Relaxed crystal structures

Rb2TiV2O8 (P4bm), relaxed in r2SCAN:
{"group": "P4bm", "cell": {"a": 8.984, "c": 5.555}, "sites": [["Rb", "4c", 0.1725, 0.6725, 0], ["Ti", "2a", 0, 0, 0.4736], ["V", "4c", 0.3684, 0.8684, 0.4794], ["O", "2a", 0, 0, 0.7709], ["O", "2b", 0.5, 0, 0.36], ["O", "4c", 0.3739, 0.8739, 0.7724], ["O", "8d", 0.0852, 0.1955, 0.3745]]}
